Relaxed structures from a DFT study of Co on Rh's site at the 1/2⟨110⟩ edge dislocation in Rh (Fm-3m)

They can include metastable forms and reference structures, such as a clean host or a free molecule. Learned potentials proposed many of the starting structures, and made any amorphous part.

The defect in the perfect supercell (CoRh287, net moment 2 μB), relaxed in PBEsol with the first 48 atoms held:
288
Lattice="21.3903 0 0 10.6951 19.6482 0 0 0 9.2623" pbc="T T T"
Rh 5.348 6.549 0
Rh 8.021 6.549 0
Rh 10.695 6.549 0
Rh 13.369 6.549 0
Rh 9.358 2.183 0.772
Rh 17.38 8.733 0.772
Rh 20.053 8.733 0.772
Rh 22.727 8.733 0.772
Rh 20.053 15.282 0.772
Rh 8.021 4.366 1.544
Rh 10.695 4.366 1.544
Rh 18.717 10.916 1.544
Rh 21.39 10.916 1.544
Rh 9.358 0 2.316
Rh 6.685 6.549 2.316
Rh 9.358 6.549 2.316
Rh 12.032 6.549 2.316
Rh 20.053 13.099 2.316
Rh 16.043 8.733 3.087
Rh 18.717 8.733 3.087
Rh 21.39 8.733 3.087
Rh 24.064 8.733 3.087
Rh 9.358 4.366 3.859
Rh 20.053 10.916 3.859
Rh 5.348 6.549 4.631
Rh 8.021 6.549 4.631
Rh 10.695 6.549 4.631
Rh 13.369 6.549 4.631
Rh 9.358 2.183 5.403
Rh 17.38 8.733 5.403
Rh 20.053 8.733 5.403
Rh 22.727 8.733 5.403
Rh 20.053 15.282 5.403
Rh 8.021 4.366 6.175
Rh 10.695 4.366 6.175
Rh 18.717 10.916 6.175
Rh 21.39 10.916 6.175
Rh 9.358 0 6.947
Rh 6.685 6.549 6.947
Rh 9.358 6.549 6.947
Rh 12.032 6.549 6.947
Rh 20.053 13.099 6.947
Rh 16.043 8.733 7.719
Rh 18.717 8.733 7.719
Rh 21.39 8.733 7.719
Rh 24.064 8.733 7.719
Rh 9.358 4.366 8.49
Rh 20.053 10.916 8.49
Rh 5.345 0 0
Rh 8.021 -0.001 0
Rh 10.696 -0.001 0
Rh 13.371 0 0
Rh 16.043 6.548 0
Rh 18.717 6.549 0.001
Rh 21.39 6.549 0.001
Rh 24.064 6.549 0
Rh 13.366 13.101 -0.001
Rh 16.041 13.1 0
Rh 18.716 13.099 0
Rh 21.39 13.099 0
Rh 24.065 13.1 0
Rh 26.74 13.101 -0.001
Rh 13.364 19.646 0.001
Rh 26.743 19.646 0.001
Rh 1.334 2.179 0.771
Rh 4.01 2.182 0.772
Rh 6.684 2.183 0.772
Rh 12.032 2.183 0.772
Rh 14.707 2.182 0.772
Rh 17.382 2.179 0.771
Rh 20.053 2.179 0.77
Rh 6.684 8.733 0.772
Rh 9.358 8.733 0.771
Rh 12.032 8.732 0.772
Rh 14.706 8.732 0.772
Rh 25.401 8.732 0.772
Rh 9.358 15.302 0.758
Rh 12.028 15.284 0.77
Rh 14.703 15.284 0.771
Rh 17.378 15.282 0.772
Rh 22.728 15.282 0.772
Rh 25.404 15.283 0.771
Rh 28.079 15.285 0.77
Rh 2.671 4.362 1.543
Rh 5.347 4.365 1.544
Rh 13.37 4.366 1.544
Rh 16.045 4.362 1.543
Rh 18.717 4.365 1.545
Rh 21.39 4.365 1.545
Rh 8.021 10.917 1.543
Rh 10.695 10.917 1.543
Rh 13.368 10.916 1.543
Rh 16.042 10.916 1.544
Rh 24.064 10.916 1.544
Rh 26.738 10.917 1.543
Rh 10.682 17.465 1.524
Rh 13.361 17.466 1.545
Rh 16.04 17.465 1.545
Rh 18.715 17.465 1.544
Rh 21.391 17.465 1.544
Rh 24.066 17.465 1.545
Rh 26.744 17.466 1.545
Rh 29.424 17.465 1.524
Rh 4.008 -0.001 2.315
Rh 6.683 0 2.316
Rh 12.033 0 2.316
Rh 14.708 -0.001 2.315
Rh 4.01 6.548 2.316
Rh 14.707 6.548 2.316
Rh 17.38 6.548 2.316
Rh 20.053 6.548 2.317
Rh 22.727 6.548 2.316
Rh 9.358 13.104 2.313
Rh 12.03 13.101 2.315
Rh 14.705 13.1 2.315
Rh 17.379 13.099 2.316
Rh 22.727 13.099 2.316
Rh 25.402 13.1 2.315
Rh 28.076 13.101 2.315
Rh 12.029 19.646 2.314
Rh 28.077 19.646 2.313
Rh 30.748 19.645 2.315
Rh 2.673 2.182 3.088
Rh 5.347 2.182 3.088
Rh 8.021 2.183 3.088
Rh 10.695 2.183 3.088
Rh 13.369 2.182 3.087
Rh 16.044 2.182 3.088
Rh 18.717 2.181 3.087
Rh 21.39 2.181 3.087
Rh 5.348 8.733 3.087
Rh 8.021 8.734 3.087
Rh 10.695 8.733 3.087
Rh 13.369 8.733 3.087
Rh 10.693 15.286 3.086
Rh 13.366 15.283 3.087
Rh 16.041 15.282 3.088
Rh 18.716 15.282 3.087
Rh 21.39 15.282 3.087
Rh 24.065 15.282 3.088
Rh 26.74 15.283 3.087
Rh 29.414 15.285 3.086
Rh 4.01 4.365 3.859
Rh 6.684 4.366 3.859
Rh 12.032 4.366 3.859
Rh 14.706 4.365 3.859
Rh 17.38 4.365 3.86
Rh 20.053 4.362 3.862
Rh 22.727 4.365 3.86
Rh 6.684 10.917 3.859
Rh 9.358 10.92 3.857
Rh 12.032 10.916 3.859
Rh 14.705 10.917 3.86
Rh 17.379 10.916 3.859
Rh 22.728 10.916 3.86
Rh 25.402 10.917 3.86
Rh 12.027 17.465 3.86
Rh 14.704 17.465 3.86
Rh 17.379 17.465 3.859
Rh 20.053 17.465 3.859
Rh 22.728 17.465 3.86
Rh 25.402 17.465 3.859
Rh 28.079 17.465 3.859
Rh 30.748 17.465 3.859
Rh 2.671 -0.001 4.632
Rh 5.346 0 4.631
Rh 8.021 0 4.631
Rh 10.695 0 4.631
Rh 13.37 0 4.631
Rh 16.045 -0.001 4.632
Rh 16.043 6.549 4.631
Rh 18.717 6.549 4.632
Rh 21.39 6.549 4.632
Rh 24.064 6.549 4.631
Rh 8.022 13.101 4.632
Rh 10.694 13.101 4.632
Rh 13.368 13.1 4.631
Rh 16.042 13.1 4.631
Rh 18.716 13.099 4.631
Rh 21.39 13.099 4.631
Rh 24.064 13.1 4.631
Rh 26.739 13.1 4.631
Rh 10.693 19.645 4.632
Rh 29.414 19.645 4.633
Rh 1.335 2.181 5.404
Rh 4.009 2.182 5.404
Rh 6.684 2.183 5.403
Rh 12.032 2.183 5.403
Rh 14.707 2.182 5.404
Rh 17.381 2.181 5.404
Rh 20.053 2.178 5.406
Rh 6.685 8.733 5.403
Rh 9.358 8.734 5.402
Rh 12.032 8.733 5.403
Rh 14.705 8.734 5.403
Rh 25.402 8.733 5.403
Rh 9.358 15.286 5.404
Rh 12.029 15.284 5.405
Rh 14.703 15.283 5.404
Rh 17.378 15.282 5.403
Rh 22.728 15.282 5.403
Rh 25.404 15.283 5.404
Rh 28.078 15.284 5.405
Rh 2.673 4.365 6.176
Rh 5.347 4.366 6.175
Rh 13.369 4.366 6.175
Rh 16.043 4.366 6.176
Rh 18.717 4.365 6.176
Rh 21.39 4.365 6.176
Rh 8.022 10.917 6.174
Rh 10.694 10.917 6.174
Rh 13.366 10.92 6.176
Rh 16.042 10.916 6.175
Rh 24.065 10.916 6.175
Rh 26.74 10.92 6.176
Rh 10.683 17.465 6.194
Rh 13.362 17.464 6.173
Rh 16.04 17.465 6.174
Rh 18.716 17.465 6.175
Rh 21.391 17.465 6.175
Rh 24.066 17.465 6.174
Rh 26.745 17.464 6.174
Rh 29.424 17.465 6.195
Rh 4.007 -0.001 6.948
Rh 6.683 0 6.947
Rh 12.033 0 6.947
Rh 14.709 -0.002 6.947
Rh 4.011 6.55 6.947
Rh 14.706 6.55 6.947
Rh 17.38 6.549 6.947
Rh 20.053 6.549 6.948
Rh 22.727 6.55 6.947
Rh 9.358 13.103 6.948
Rh 12.029 13.103 6.948
Rh 14.705 13.1 6.947
Rh 17.379 13.099 6.947
Rh 22.728 13.099 6.947
Rh 25.402 13.1 6.947
Rh 28.077 13.103 6.948
Rh 12.028 19.646 6.949
Rh 28.078 19.646 6.949
Rh 30.748 19.628 6.96
Rh 2.671 2.181 7.72
Rh 5.346 2.183 7.719
Rh 8.021 2.183 7.719
Rh 10.695 2.183 7.719
Rh 13.37 2.182 7.719
Rh 16.045 2.181 7.72
Rh 18.719 2.179 7.72
Rh 21.388 2.179 7.72
Rh 5.348 8.733 7.718
Rh 8.022 8.733 7.718
Rh 10.695 8.733 7.718
Rh 13.368 8.733 7.718
Rh 10.682 15.302 7.725
Rh 13.364 15.284 7.718
Rh 16.041 15.282 7.719
Rh 18.715 15.283 7.719
Rh 21.391 15.283 7.719
Rh 24.066 15.282 7.719
Rh 26.743 15.285 7.718
Rh 29.423 15.301 7.725
Rh 4.01 4.366 8.49
Rh 6.684 4.366 8.49
Rh 12.032 4.366 8.491
Rh 14.706 4.366 8.49
Rh 17.381 4.365 8.491
Rh 20.053 4.363 8.491
Rh 22.726 4.365 8.491
Rh 6.685 10.917 8.49
Rh 9.358 10.919 8.49
Rh 12.031 10.917 8.49
Rh 14.705 10.916 8.491
Rh 17.379 10.916 8.491
Rh 22.727 10.916 8.491
Rh 25.401 10.916 8.491
Rh 12.007 17.465 8.49
Rh 14.699 17.465 8.49
Rh 17.373 17.465 8.491
Rh 20.053 17.465 8.491
Rh 22.733 17.465 8.491
Rh 25.408 17.465 8.491
Rh 28.099 17.465 8.491
Co 30.748 17.465 8.491
Rh 8.023 13.103 9.261
Rh 10.693 13.103 9.261
Rh 10.683 19.63 9.256
Rh 29.424 19.628 9.256
